Relaxed structures: Fm-3m Pd(111) on Pm-3m ScPt3(111)

4 cells of Pd(111) on 1 of ScPt3(111), with [1-10] along [10-1]; the film is strained by +2.0% and +2.0% in the plane and −1.7% along its normal. The learned potential PET-MAD placed the film on the substrate, for up to three pairs of terminations. DFT then relaxed up to 6 Å on each side of the interface, with the rest of the substrate held and the rest of the film rigid, and the same atoms of each slab alone.

The interface (24 Pd, 18 Pt and 6 Sc atoms), relaxed in r2SCAN+rVV10:
48
Lattice="5.6193 0 0 -2.8096 4.8664 0 0 0 38.4" pbc="T T F"
Sc 2.806 1.625 6.87
Pt -0.002 1.657 6.901
Pt -1.38 4.043 6.899
Pt 1.377 4.044 6.9
Sc -0.001 3.246 9.141
Pt 1.407 0.816 9.18
Pt 4.212 0.815 9.179
Pt 2.809 3.245 9.179
Sc 0 0 11.451
Pt 2.81 0 11.451
Pt -1.405 2.433 11.451
Pt 1.405 2.433 11.451
Pt 0 1.622 13.746
Sc 2.81 1.622 13.746
Pt -1.405 4.055 13.746
Pt 1.405 4.055 13.746
Pt 1.413 0.805 16.017
Pt 4.219 0.808 16.017
Sc 0.004 3.241 16.031
Pt 2.818 3.239 16.017
Pt -1.398 2.423 18.298
Pt 1.408 2.43 18.29
Sc -2.797 4.858 18.307
Pt 0.011 4.865 18.298
Pd 0.002 1.62 20.533
Pd -1.399 4.05 20.533
Pd 1.407 4.052 20.533
Pd 2.81 1.62 20.561
Pd 1.402 0.807 22.755
Pd 4.216 0.808 22.758
Pd 0 3.242 22.787
Pd 2.809 3.245 22.755
Pd 1.413 2.426 24.971
Pd 4.215 2.425 24.972
Pd -2.804 4.86 24.954
Pd 0.005 4.866 24.972
Pd 0.015 1.61 27.159
Pd 2.825 1.61 27.159
Pd -1.39 4.043 27.159
Pd 1.42 4.043 27.159
Pd 1.421 0.797 29.343
Pd 4.23 0.797 29.343
Pd 0.016 3.23 29.343
Pd 2.826 3.23 29.343
Pd -1.387 2.422 31.553
Pd 1.423 2.422 31.553
Pd -2.792 4.855 31.553
Pd 0.018 4.855 31.553

The slab of Pm-3m ScPt3(111) alone (18 Pt and 6 Sc atoms), relaxed in r2SCAN+rVV10:
24
Lattice="5.6193 0 0 -2.8096 4.8664 0 0 0 25.6" pbc="T T F"
Sc 2.806 1.625 7.072
Pt -0.002 1.657 7.102
Pt -1.38 4.043 7.101
Pt 1.377 4.044 7.101
Sc -0.001 3.246 9.343
Pt 1.407 0.816 9.382
Pt 4.212 0.815 9.38
Pt 2.809 3.245 9.38
Sc 0 0 11.653
Pt 2.81 0 11.653
Pt -1.405 2.433 11.653
Pt 1.405 2.433 11.653
Pt 0 1.622 13.947
Sc 2.81 1.622 13.947
Pt -1.405 4.055 13.947
Pt 1.405 4.055 13.947
Pt 1.41 0.801 16.219
Pt 4.224 0.805 16.22
Pt 2.821 3.244 16.219
Sc 0.009 3.239 16.268
Pt -1.368 2.429 18.484
Pt 1.397 2.437 18.481
Pt 0.022 4.835 18.484
Sc -2.79 4.854 18.551

The strained slab of Fm-3m Pd(111) alone (24 Pd atoms), relaxed in r2SCAN+rVV10:
24
Lattice="5.6193 0 0 -2.8096 4.8664 0 0 0 24" pbc="T T F"
Pd 0.011 1.617 6.515
Pd 2.821 1.613 6.515
Pd 1.416 4.049 6.516
Pd -1.394 4.051 6.517
Pd 1.41 0.808 8.727
Pd 4.22 0.806 8.727
Pd 0.005 3.24 8.727
Pd 2.815 3.24 8.728
Pd 1.406 2.43 10.907
Pd 4.216 2.43 10.907
Pd -2.807 4.863 10.908
Pd 0.002 4.862 10.908
Pd 0.003 1.617 13.09
Pd 2.813 1.617 13.09
Pd -1.402 4.05 13.09
Pd 1.408 4.05 13.09
Pd 1.409 0.804 15.274
Pd 4.218 0.804 15.274
Pd 0.004 3.237 15.274
Pd 2.814 3.237 15.274
Pd -1.399 2.428 17.485
Pd 1.411 2.428 17.485
Pd -2.804 4.861 17.485
Pd 0.006 4.861 17.485
